Relaxed structures: P4/nmm Ta2Se(001) on F-43m ZnTe(110)

9 cells of Ta2Se(001) on 4 of ZnTe(110), with [130] along [1-1-1]; the film is strained by +4.4% and −1.6% in the plane and −0.6% along its normal. The learned potential PET-MAD placed the film on the substrate, for up to three pairs of terminations. DFT then relaxed up to 6 Å on each side of the interface, with the rest of the substrate held and the rest of the film rigid, and the same atoms of each slab alone.

The interface (36 Se, 72 Ta, 36 Te and 36 Zn atoms), relaxed in r2SCAN+rVV10:
180
Lattice="8.606 6.0853 0 -8.606 6.0853 0 0 0 51.2" pbc="T T F"
Te -2.155 4.4 6.76
Te 2.148 4.4 6.76
Te -2.155 10.485 6.76
Te 2.148 10.485 6.76
Zn -4.308 5.62 7.488
Zn -0.005 5.62 7.488
Zn 4.298 5.62 7.488
Zn -0.005 11.705 7.488
Zn -2.153 3.059 9.021
Zn 2.15 3.059 9.021
Zn -2.153 9.144 9.021
Zn 2.15 9.144 9.021
Te -0.003 1.528 9.125
Te -4.306 7.613 9.125
Te -0.003 7.614 9.125
Te 4.3 7.614 9.125
Te -2.151 4.547 11.229
Te 2.152 4.547 11.229
Te -2.151 10.633 11.229
Te 2.152 10.633 11.229
Zn -4.302 6.075 11.272
Zn 0.001 6.075 11.272
Zn 4.304 6.075 11.272
Zn 0.001 12.16 11.272
Te 0 1.521 13.395
Zn -2.151 3.043 13.395
Zn 2.151 3.043 13.395
Te -4.303 7.607 13.395
Te 0 7.607 13.395
Te 4.303 7.607 13.395
Zn -2.152 9.128 13.395
Zn 2.151 9.128 13.395
Zn 0 0 15.546
Te -6.454 4.564 15.546
Te -2.151 4.564 15.546
Te 2.152 4.564 15.546
Te 6.454 4.564 15.546
Zn -4.303 6.085 15.546
Zn 0 6.085 15.546
Zn 4.303 6.085 15.546
Te 0 1.521 17.698
Zn -2.151 3.043 17.698
Zn 2.151 3.043 17.698
Te -4.303 7.607 17.698
Te 0 7.607 17.698
Te 4.303 7.607 17.698
Zn -2.152 9.128 17.698
Zn 2.151 9.128 17.698
Zn -4.311 6.084 19.831
Zn -0.009 6.084 19.835
Zn 4.296 6.073 19.827
Zn -0.006 12.157 19.822
Te -2.161 4.557 19.851
Te 2.141 4.554 19.859
Te -2.157 10.633 19.866
Te 2.147 10.636 19.857
Te -0.012 1.545 21.952
Zn -2.17 3.061 22.037
Te -4.312 7.638 21.969
Te -0.016 7.621 21.986
Te 4.283 7.613 21.97
Zn 2.138 3.079 22.066
Zn -2.158 9.172 22.09
Zn 2.14 9.155 22.058
Zn -0.029 5.643 23.642
Zn -4.325 5.659 23.613
Zn -0.022 11.762 23.623
Zn 4.268 5.659 23.653
Te -2.19 4.396 24.278
Te 2.119 4.4 24.325
Te -2.169 10.534 24.332
Te 2.126 10.517 24.289
Se 2.289 1.671 27.46
Se -0.571 3.703 27.487
Se 4.202 4.38 27.483
Se -3.458 5.737 27.479
Se 1.329 6.422 27.46
Se 6.114 7.088 27.457
Se -1.535 8.428 27.475
Se 3.251 9.109 27.49
Se 0.368 11.142 27.483
Ta -0.103 1.338 28.668
Ta -2.967 3.365 28.673
Ta 1.812 4.044 28.669
Ta 6.589 4.719 28.671
Ta -5.844 5.395 28.674
Ta -1.057 6.068 28.672
Ta 3.725 6.744 28.67
Ta -3.93 8.101 28.669
Ta 0.852 8.776 28.673
Ta 2.288 1.676 30.276
Ta -0.579 3.703 30.282
Ta 4.2 4.38 30.281
Ta -3.45 5.732 30.281
Ta 1.333 6.408 30.277
Ta 6.114 7.084 30.275
Ta -1.538 8.436 30.28
Ta 3.245 9.113 30.284
Ta 0.374 11.142 30.282
Ta -0.103 1.337 31.788
Ta -2.971 3.366 31.788
Ta 1.81 4.042 31.788
Ta 6.591 4.718 31.788
Ta -5.84 5.394 31.788
Ta -1.059 6.07 31.788
Ta 3.722 6.746 31.788
Ta -3.928 8.099 31.788
Ta 0.853 8.775 31.788
Ta 2.288 1.677 33.401
Ta -0.581 3.705 33.401
Ta 4.2 4.381 33.401
Ta -3.449 5.733 33.401
Ta 1.332 6.41 33.401
Ta 6.113 7.086 33.401
Ta -1.537 8.438 33.401
Ta 3.244 9.114 33.401
Ta 0.375 11.143 33.401
Se -0.103 1.336 34.596
Se -2.972 3.365 34.596
Se 1.809 4.041 34.596
Se 6.59 4.717 34.596
Se -5.84 5.393 34.596
Se -1.059 6.069 34.596
Se 3.722 6.745 34.596
Se -3.928 8.098 34.596
Se 0.853 8.774 34.596
Se 2.287 1.675 37.383
Se -0.582 3.703 37.383
Se 4.2 4.379 37.383
Se -3.45 5.732 37.383
Se 1.331 6.408 37.383
Se 6.112 7.084 37.383
Se -1.538 8.436 37.383
Se 3.243 9.112 37.383
Se 0.375 11.141 37.383
Ta -0.102 1.338 38.578
Ta -2.97 3.367 38.578
Ta 1.811 4.043 38.578
Ta 6.592 4.719 38.578
Ta -5.839 5.395 38.578
Ta -1.058 6.071 38.578
Ta 3.723 6.747 38.578
Ta -3.927 8.1 38.578
Ta 0.855 8.776 38.578
Ta 2.288 1.676 40.19
Ta -0.58 3.704 40.19
Ta 4.201 4.381 40.19
Ta -3.449 5.733 40.19
Ta 1.332 6.409 40.19
Ta 6.113 7.085 40.19
Ta -1.537 8.438 40.19
Ta 3.245 9.114 40.19
Ta 0.376 11.142 40.19
Ta -0.101 1.338 41.7
Ta -2.97 3.366 41.7
Ta 1.811 4.043 41.7
Ta 6.592 4.719 41.7
Ta -5.838 5.395 41.7
Ta -1.057 6.071 41.7
Ta 3.724 6.747 41.7
Ta -3.926 8.099 41.7
Ta 0.855 8.776 41.7
Ta 2.284 1.673 43.291
Ta -0.584 3.701 43.291
Ta 4.197 4.378 43.291
Ta -3.453 5.73 43.291
Ta 1.328 6.406 43.291
Ta 6.109 7.082 43.291
Ta -1.54 8.434 43.291
Ta 3.241 9.111 43.291
Ta 0.372 11.139 43.291
Se -0.106 1.338 44.476
Se -2.974 3.367 44.476
Se 1.807 4.043 44.476
Se 6.588 4.719 44.476
Se -5.843 5.395 44.476
Se -1.062 6.071 44.476
Se 3.719 6.747 44.476
Se -3.931 8.1 44.476
Se 0.85 8.776 44.476

The strained slab of P4/nmm Ta2Se(001) alone (36 Se and 72 Ta atoms), relaxed in r2SCAN+rVV10:
108
Lattice="8.606 6.0853 0 -8.606 6.0853 0 0 0 30.24" pbc="T T F"
Se 2.277 1.682 6.609
Se -0.592 3.711 6.609
Se 4.19 4.387 6.609
Se -3.46 5.739 6.608
Se 1.321 6.416 6.609
Se 6.102 7.092 6.609
Se -1.548 8.444 6.609
Se 3.233 9.12 6.609
Se 0.365 11.149 6.609
Ta -0.114 1.345 7.805
Ta -2.982 3.373 7.804
Ta 1.799 4.049 7.805
Ta 6.58 4.725 7.805
Ta -5.851 5.401 7.805
Ta -1.07 6.078 7.804
Ta 3.711 6.754 7.805
Ta -3.938 8.106 7.805
Ta 0.843 8.782 7.805
Ta 2.278 1.682 9.412
Ta -0.591 3.71 9.412
Ta 4.19 4.386 9.412
Ta -3.46 5.739 9.412
Ta 1.321 6.415 9.412
Ta 6.103 7.091 9.412
Ta -1.547 8.443 9.412
Ta 3.234 9.12 9.412
Ta 0.365 11.148 9.412
Ta -0.113 1.344 10.921
Ta -2.981 3.372 10.921
Ta 1.8 4.048 10.921
Ta 6.581 4.724 10.921
Ta -5.85 5.401 10.921
Ta -1.069 6.077 10.921
Ta 3.712 6.753 10.921
Ta -3.938 8.105 10.921
Ta 0.843 8.781 10.921
Ta 2.278 1.683 12.533
Ta -0.591 3.711 12.533
Ta 4.19 4.388 12.533
Ta -3.46 5.74 12.533
Ta 1.321 6.416 12.533
Ta 6.103 7.092 12.533
Ta -1.547 8.444 12.533
Ta 3.234 9.12 12.533
Ta 0.365 11.149 12.533
Se -0.113 1.343 13.728
Se -2.982 3.371 13.728
Se 1.799 4.047 13.728
Se 6.58 4.723 13.728
Se -5.851 5.399 13.728
Se -1.069 6.076 13.728
Se 3.712 6.752 13.728
Se -3.938 8.104 13.728
Se 0.843 8.78 13.728
Se 2.277 1.681 16.515
Se -0.592 3.709 16.515
Se 4.189 4.386 16.515
Se -3.46 5.738 16.515
Se 1.321 6.414 16.515
Se 6.102 7.09 16.515
Se -1.548 8.442 16.515
Se 3.233 9.119 16.515
Se 0.365 11.147 16.515
Ta -0.112 1.345 17.71
Ta -2.981 3.373 17.71
Ta 1.801 4.049 17.71
Ta 6.582 4.725 17.71
Ta -5.849 5.401 17.71
Ta -1.068 6.078 17.71
Ta 3.713 6.754 17.71
Ta -3.937 8.106 17.71
Ta 0.844 8.782 17.71
Ta 2.278 1.682 19.323
Ta -0.59 3.711 19.323
Ta 4.191 4.387 19.323
Ta -3.459 5.739 19.323
Ta 1.322 6.415 19.323
Ta 6.103 7.091 19.323
Ta -1.547 8.444 19.323
Ta 3.235 9.12 19.323
Ta 0.366 11.148 19.323
Ta -0.111 1.344 20.832
Ta -2.98 3.373 20.832
Ta 1.801 4.049 20.832
Ta 6.582 4.725 20.832
Ta -5.848 5.401 20.832
Ta -1.067 6.077 20.832
Ta 3.714 6.753 20.832
Ta -3.936 8.106 20.832
Ta 0.845 8.782 20.832
Ta 2.274 1.679 22.423
Ta -0.594 3.708 22.423
Ta 4.187 4.384 22.423
Ta -3.463 5.736 22.423
Ta 1.318 6.412 22.423
Ta 6.099 7.088 22.423
Ta -1.55 8.441 22.423
Ta 3.231 9.117 22.423
Ta 0.362 11.145 22.423
Se -0.116 1.345 23.609
Se -2.985 3.373 23.609
Se 1.797 4.049 23.609
Se 6.578 4.725 23.609
Se -5.853 5.401 23.609
Se -1.072 6.078 23.609
Se 3.709 6.754 23.609
Se -3.941 8.106 23.609
Se 0.84 8.782 23.609
